Relaxed structures: CuZn(110) on Na2O(111) (antifluorite structure)

The metal film is strained to fit the substrate, and the learned potential PET-MAD placed it. DFT then relaxed the substrate's upper half and the film's two nearest planes, with the rest of the film rigid.

The strained film alone (36 Cu and 36 Zn atoms), relaxed in r2SCAN+rVV10:
72
Lattice="5.8102 3.3545 0 -7.7468 13.418 0 0 0 28.2745" pbc="T T F"
Zn 2.369 3.144 16.341
Zn -1.288 5 16.327
Zn -0.205 7.623 16.334
Zn -3.854 9.457 16.326
Zn -2.773 12.104 16.324
Zn 3.444 5.753 16.354
Zn 0.878 10.208 16.35
Zn -6.449 13.932 16.386
Zn -1.7 14.697 16.417
Cu 0.006 2.764 16.579
Cu 4.734 3.515 16.59
Cu 1.076 5.38 16.586
Cu -2.565 7.231 16.6
Cu 2.161 7.982 16.616
Cu -1.495 9.86 16.589
Cu -5.131 11.701 16.576
Cu -0.411 12.449 16.603
Cu -4.081 14.327 16.572
Cu -1.831 3.709 18.544
Cu -0.753 6.306 18.53
Cu -4.411 8.188 18.539
Cu 0.327 8.914 18.547
Cu -3.337 10.775 18.513
Zn -0.538 1.472 18.631
Cu 1.831 1.848 18.552
Zn 0.538 4.072 18.629
Cu 2.908 4.44 18.55
Zn -3.122 5.946 18.646
Zn 1.615 6.672 18.642
Zn -2.04 8.547 18.635
Zn -5.708 10.422 18.633
Zn -0.966 11.147 18.642
Cu -6.996 12.657 18.584
Zn -4.628 13.021 18.622
Cu -2.262 13.369 18.565
Zn -3.546 15.618 18.628
Cu 0.007 2.766 20.699
Zn 2.374 3.139 20.699
Cu 4.741 3.512 20.699
Zn -1.284 5.003 20.699
Cu 1.083 5.375 20.699
Zn 3.45 5.748 20.699
Cu -2.575 7.239 20.699
Zn -0.208 7.612 20.699
Cu 2.159 7.984 20.699
Zn -3.866 9.475 20.699
Cu -1.499 9.848 20.699
Zn 0.868 10.221 20.699
Cu -5.158 11.712 20.699
Zn -2.79 12.084 20.699
Cu -0.423 12.457 20.699
Zn -6.449 13.948 20.699
Cu -4.082 14.321 20.699
Zn -1.714 14.693 20.699
Zn -0.531 1.462 22.754
Cu 1.836 1.835 22.754
Cu -1.822 3.698 22.754
Zn 0.545 4.071 22.754
Cu 2.912 4.444 22.754
Zn -3.113 5.935 22.754
Cu -0.746 6.307 22.754
Zn 1.621 6.68 22.754
Cu -4.404 8.171 22.754
Zn -2.037 8.544 22.754
Cu 0.33 8.916 22.754
Zn -5.696 10.407 22.754
Cu -3.329 10.78 22.754
Zn -0.961 11.153 22.754
Cu -6.987 12.643 22.754
Zn -4.62 13.016 22.754
Cu -2.252 13.389 22.754
Zn -3.544 15.625 22.754

The substrate's slab alone (48 Na and 24 O atoms), relaxed in r2SCAN+rVV10:
72
Lattice="5.8102 3.3545 0 -7.7468 13.418 0 0 0 28.2745" pbc="T T F"
Na -0.001 2.235 5.5
Na 3.872 2.235 5.5
Na -1.938 5.589 5.5
Na 1.935 5.589 5.5
Na -3.875 8.944 5.5
Na -0.001 8.944 5.5
Na -5.812 12.298 5.5
Na -1.938 12.298 5.5
O 1.935 1.117 6.307
O -0.001 4.471 6.307
O 3.872 4.471 6.307
O -1.938 7.826 6.307
O 1.935 7.825 6.307
O -3.875 11.18 6.307
O -0.001 11.18 6.307
O -1.938 14.534 6.307
Na 1.935 3.353 7.095
Na 5.809 3.353 7.095
Na -0.001 6.707 7.095
Na 3.872 6.707 7.095
Na -1.938 10.062 7.095
Na 1.935 10.062 7.095
Na -3.875 13.416 7.095
Na -0.001 13.416 7.095
Na 1.937 1.118 8.681
Na 0 4.472 8.681
Na 3.873 4.472 8.681
Na -1.937 7.827 8.681
Na 1.937 7.827 8.681
Na -3.874 11.181 8.681
Na 0 11.181 8.681
Na -1.937 14.536 8.681
O 0 0 9.472
O -1.937 3.354 9.472
O 1.937 3.354 9.472
O -3.873 6.709 9.472
O 0 6.709 9.472
O -5.81 10.063 9.472
O -1.937 10.063 9.472
O -3.873 13.418 9.472
Na 0 2.236 10.263
Na 3.873 2.236 10.263
Na -1.937 5.59 10.263
Na 1.936 5.59 10.263
Na -3.874 8.945 10.263
Na 0 8.945 10.263
Na -5.811 12.299 10.263
Na -1.937 12.299 10.263
Na 1.935 3.353 11.848
Na 5.809 3.353 11.848
Na -0.002 6.708 11.848
Na 3.872 6.708 11.848
Na -1.938 10.062 11.848
Na 1.935 10.062 11.848
Na -3.875 13.417 11.848
Na -0.002 13.417 11.848
O -0.002 2.234 12.636
O 3.872 2.234 12.636
O -1.938 5.589 12.636
O 1.935 5.589 12.636
O -3.875 8.943 12.636
O -0.002 8.943 12.636
O -5.812 12.298 12.636
O -1.938 12.298 12.636
Na 1.934 1.116 13.443
Na -0.003 4.471 13.443
Na 3.87 4.471 13.443
Na -1.94 7.825 13.443
Na 1.934 7.825 13.443
Na -3.876 11.18 13.443
Na -0.003 11.18 13.443
Na -1.94 14.534 13.443

The strained film alone (36 Cu and 36 Zn atoms), relaxed in r2SCAN+rVV10:
72
Lattice="5.8102 3.3545 0 -7.7468 13.418 0 0 0 28.2745" pbc="T T F"
Zn 2.364 3.191 15.48
Zn -1.294 5.055 15.48
Zn 3.44 5.8 15.48
Zn -0.218 7.664 15.48
Zn -3.876 9.527 15.48
Zn 0.858 10.273 15.48
Zn -2.8 12.136 15.48
Zn -6.458 14 15.48
Zn -1.724 14.745 15.48
Cu -0.002 2.817 15.704
Cu 4.732 3.563 15.704
Cu 1.074 5.427 15.704
Cu -2.585 7.29 15.704
Cu 2.15 8.036 15.704
Cu -1.509 9.899 15.704
Cu -5.167 11.763 15.704
Cu -0.433 12.508 15.704
Cu -4.091 14.372 15.704
Cu 1.83 1.884 17.701
Cu -1.828 3.748 17.701
Cu 2.906 4.493 17.701
Cu -0.752 6.357 17.701
Cu -4.411 8.221 17.701
Cu 0.324 8.966 17.701
Cu -3.335 10.83 17.701
Cu -6.993 12.693 17.701
Cu -2.259 13.439 17.701
Zn -0.538 1.512 17.764
Zn 0.538 4.122 17.764
Zn -3.12 5.985 17.764
Zn 1.614 6.731 17.764
Zn -2.044 8.594 17.764
Zn -5.702 10.458 17.764
Zn -0.968 11.203 17.764
Zn -4.626 13.067 17.764
Zn -3.55 15.676 17.764
Cu 0.003 2.816 19.833
Zn 2.37 3.189 19.833
Cu 4.737 3.561 19.833
Zn -1.288 5.052 19.833
Cu 1.079 5.425 19.833
Zn 3.446 5.798 19.833
Cu -2.579 7.289 19.833
Zn -0.212 7.661 19.833
Cu 2.155 8.034 19.833
Zn -3.87 9.525 19.833
Cu -1.503 9.898 19.833
Zn 0.864 10.27 19.833
Cu -5.161 11.761 19.833
Zn -2.794 12.134 19.833
Cu -0.427 12.507 19.833
Zn -6.452 13.998 19.833
Cu -4.085 14.37 19.833
Zn -1.718 14.743 19.833
Zn -0.535 1.512 21.888
Cu 1.832 1.884 21.888
Cu -1.826 3.748 21.888
Zn 0.541 4.121 21.888
Cu 2.908 4.493 21.888
Zn -3.117 5.984 21.888
Cu -0.75 6.357 21.888
Zn 1.617 6.73 21.888
Cu -4.408 8.22 21.888
Zn -2.041 8.593 21.888
Cu 0.326 8.966 21.888
Zn -5.699 10.457 21.888
Cu -3.332 10.829 21.888
Zn -0.965 11.202 21.888
Cu -6.99 12.693 21.888
Zn -4.623 13.066 21.888
Cu -2.256 13.439 21.888
Zn -3.547 15.675 21.888
